Relaxed surfaces of ZnSiGa6As8 (F-43m)

Miller indices refer to the conventional cell with roughly a = 11.3 Å. A slab's termination, or an adsorbate's site, needn't be the most stable one. Unless it was free, the lattice is the bulk crystal's, which may come from another functional.

A (110) slab (24 As, 18 Ga, 3 Si and 3 Zn atoms), relaxed in r2SCAN:
48
Lattice="7.9872 0 0 0 11.2956 0 0 0 26.002" pbc="T T F"
As 0 10.108 6.691
As 3.994 10.137 6.997
Ga 1.923 8.95 7.473
Ga 6.064 8.95 7.473
As 2.056 1.417 8.835
As 5.931 1.417 8.835
As 2.024 6.971 8.87
As 5.963 6.971 8.87
Ga 0 11.288 8.956
Si 3.994 0.032 9.071
Zn 3.994 5.749 9.373
Ga 0 5.893 9.449
Ga 2.057 2.585 10.975
Ga 5.93 2.585 10.975
As 3.994 4.059 10.987
Ga 1.942 8.4 10.966
Ga 6.045 8.4 10.966
As 0 9.826 10.959
As 3.994 9.804 10.986
As 0 4.084 11.071
As 1.948 1.268 13.001
As 6.039 1.268 13.001
Ga 3.994 5.393 13.001
Si 0 5.518 13.001
As 1.98 6.911 13.001
As 6.007 6.911 13.001
Zn 0 11.138 13.001
Ga 3.994 11.266 13.001
As 0 4.084 14.931
Ga 2.057 2.585 15.027
Ga 5.93 2.585 15.027
As 3.994 4.059 15.015
Ga 1.942 8.4 15.036
Ga 6.045 8.4 15.036
As 0 9.826 15.043
As 3.994 9.804 15.016
Zn 3.994 5.749 16.629
Ga 0 5.893 16.553
Si 3.994 0.032 16.931
Ga 0 11.288 17.046
As 2.024 6.971 17.132
As 5.963 6.971 17.132
As 2.056 1.417 17.167
As 5.931 1.417 17.167
Ga 1.923 8.95 18.529
Ga 6.064 8.95 18.529
As 3.994 10.137 19.005
As 0 10.108 19.311

A (331) slab (32 As, 24 Ga, 4 Si and 4 Zn atoms), relaxed in r2SCAN with the first 30 atoms held:
64
Lattice="7.9872 0 0 3.9936 17.4078 0 0 0 23.4028" pbc="T T F"
As 2.037 5.927 9.614
As 5.95 5.927 9.614
As 7.987 14.675 9.622
Zn 3.994 4.581 9.931
Ga 7.987 4.678 9.909
Ga 5.92 13.301 10
Ga 10.055 13.301 10
As 2.014 0.446 10.906
As 5.973 0.446 10.906
As 3.994 9.17 10.883
As 7.987 9.199 10.936
Ga 1.926 7.771 11.158
Ga 6.061 7.771 11.158
Si 7.987 16.492 11.227
Ga 3.994 16.394 11.25
As 3.994 3.683 12.153
As 7.987 3.681 12.213
As 6.031 12.341 12.205
As 9.943 12.341 12.205
Zn 7.987 10.994 12.523
Ga 3.994 11.091 12.5
Ga 2.067 2.307 12.591
Ga 5.92 2.307 12.591
As 1.979 6.859 13.497
As 6.008 6.859 13.497
As 3.994 15.613 13.528
As 7.987 15.583 13.475
Ga 5.92 14.185 13.75
Ga 10.055 14.185 13.75
Si 7.987 5.497 13.819
As 5.981 17.13 6.717
As 9.994 17.13 6.717
As 7.987 8.496 6.784
As 3.994 8.603 7.005
Zn 3.994 16.094 7.632
Ga 7.987 16.219 7.656
Ga 1.942 7.525 7.787
Ga 6.045 7.525 7.787
As 7.987 2.895 8.24
As 5.933 11.592 8.229
As 10.041 11.592 8.229
As 3.994 2.772 8.394
Ga 1.964 1.433 8.453
Ga 6.023 1.433 8.453
Ga 7.987 10.218 8.63
Si 3.994 10.278 8.699
As 3.994 14.699 9.584
Ga 3.994 5.403 13.91
Ga 3.994 0.245 14.697
Zn 7.987 0.17 14.775
Ga 6.013 8.906 14.767
Ga 9.961 8.906 14.767
As 3.994 10.221 14.874
As 1.979 1.451 15.002
As 6.008 1.451 15.002
As 7.987 10.167 15.064
Ga 2.064 3.643 15.958
Ga 5.923 3.643 15.958
Ga 7.987 12.422 16.02
As 7.987 4.951 16.138
As 5.864 13.561 16.184
As 10.11 13.561 16.184
As 3.994 4.991 16.393
Si 3.994 12.069 16.52

A (331) slab (32 As, 24 Ga, 4 Si and 4 Zn atoms), relaxed in r2SCAN with the first 30 atoms held:
64
Lattice="7.9872 0 0 3.9936 17.4078 0 0 0 23.4028" pbc="T T F"
As 2.037 5.927 9.614
As 5.95 5.927 9.614
As 7.987 14.675 9.622
Zn 3.994 4.581 9.931
Ga 7.987 4.678 9.909
Ga 5.92 13.301 10
Ga 10.055 13.301 10
As 2.014 0.446 10.906
As 5.973 0.446 10.906
As 3.994 9.17 10.883
As 7.987 9.199 10.936
Ga 1.926 7.771 11.158
Ga 6.061 7.771 11.158
Si 7.987 16.492 11.227
Ga 3.994 16.394 11.25
As 3.994 3.683 12.153
As 7.987 3.681 12.213
As 6.031 12.341 12.205
As 9.943 12.341 12.205
Zn 7.987 10.994 12.523
Ga 3.994 11.091 12.5
Ga 2.067 2.307 12.591
Ga 5.92 2.307 12.591
As 1.979 6.859 13.497
As 6.008 6.859 13.497
As 3.994 15.613 13.528
As 7.987 15.583 13.475
Ga 5.92 14.185 13.75
Ga 10.055 14.185 13.75
Si 7.987 5.497 13.819
As 5.976 17.103 6.713
As 9.999 17.103 6.713
As 7.987 8.497 6.785
As 3.994 8.602 7
Zn 3.994 16.082 7.622
Ga 7.987 16.222 7.645
Ga 1.943 7.525 7.786
Ga 6.044 7.525 7.786
As 7.987 2.888 8.242
As 5.933 11.593 8.227
As 10.041 11.593 8.227
Ga 1.936 1.412 8.44
Ga 6.051 1.412 8.44
As 3.994 2.69 8.499
Ga 7.987 10.221 8.629
Si 3.994 10.277 8.698
As 3.994 14.696 9.585
Ga 3.994 5.406 13.909
Ga 3.994 0.243 14.698
Zn 7.987 0.169 14.776
Ga 6.011 8.91 14.764
Ga 9.964 8.91 14.764
As 3.994 10.226 14.877
As 1.979 1.451 15
As 6.008 1.451 15
As 7.987 10.17 15.059
Ga 2.063 3.643 15.958
Ga 5.924 3.643 15.958
Ga 7.987 12.428 16.018
As 7.987 4.952 16.139
As 5.862 13.563 16.18
As 10.112 13.563 16.18
As 3.994 4.992 16.391
Si 3.994 12.064 16.543

A (100) slab (16 As, 12 Ga, 2 Si and 2 Zn atoms), relaxed in r2SCAN:
32
Lattice="7.9872 0 0 0 7.9872 0 0 0 25.2356" pbc="T T F"
Ga 6.035 2.075 8.139
As 1.987 3.659 8.095
As 6 4.328 8.095
Ga 1.953 5.912 8.139
As 1.919 0.227 8.457
As 6.068 7.76 8.457
Ga 0 3.994 9.589
Zn 3.994 3.994 9.612
Si 0 0 9.905
Ga 3.994 0 9.971
As 0.005 2.024 11.202
As 4.002 2.093 11.181
As 3.985 5.895 11.181
As 7.982 5.963 11.202
Ga 5.948 1.94 12.62
Ga 2.054 1.954 12.616
Ga 2.039 6.048 12.62
Ga 5.933 6.033 12.616
As 1.97 3.998 14.033
As 6.018 3.989 14.033
As 1.901 0.009 14.055
As 6.086 7.979 14.055
Ga 3.994 0 15.265
Si 3.994 3.994 15.331
Zn 0 0 15.624
Ga 0 3.994 15.646
As 4.221 2.074 16.778
As 3.766 5.913 16.778
Ga 1.919 2.041 17.096
As 7.652 2.006 17.14
Ga 6.068 5.946 17.096
As 0.335 5.981 17.14

A (311) slab (24 As, 18 Ga, 3 Si and 3 Zn atoms), relaxed in r2SCAN with the first 16 atoms held:
48
Lattice="7.9872 0 0 -3.9936 13.2453 0 0 0 22.9964" pbc="T T F"
Ga 3.994 7.267 10.376
Ga 1.926 0.666 10.496
Ga 6.061 0.666 10.496
Zn 0 7.225 10.466
As 3.994 4.806 10.873
As 0 4.865 10.883
As -2.014 11.434 10.903
As 2.014 11.434 10.903
Ga 1.926 4.151 12.139
Ga 6.061 4.151 12.139
Si 3.994 10.837 12.169
Ga 0 10.795 12.259
As 2.037 1.794 12.621
As 5.95 1.794 12.621
As 0 8.404 12.551
As 3.994 8.45 12.591
As 3.991 10.59 7.08
As 5.934 4.045 7.317
As 2.048 4.055 7.311
As -0.001 10.609 7.303
Ga 2.766 6.349 7.535
Ga 5.222 6.341 7.534
Zn 4.016 12.785 7.704
Ga -0.056 12.833 7.764
Si 3.988 3.74 8.691
Ga 0.001 3.803 8.713
Ga -2.139 10.249 8.657
Ga 2.137 10.259 8.662
As 0.005 1.342 9.142
As -1.918 7.873 9.164
As 1.92 7.879 9.166
As 3.991 1.373 9.297
Ga -0.032 1.501 13.891
Ga -2.003 7.941 13.927
Ga 2.003 7.805 13.96
Zn 4.038 1.343 14.06
As 6.052 5.512 14.2
As 3.982 12.152 14.158
As 1.914 5.299 14.343
As -0.01 12.008 14.439
Ga 4.093 4.409 15.131
Ga -2.099 10.931 15.122
Ga 2.076 10.916 15.113
Si -0.165 4.945 15.797
As -0.638 2.534 16.047
As 2.727 8.865 16.149
As 4.821 2.406 16.183
As 5.253 8.88 16.158
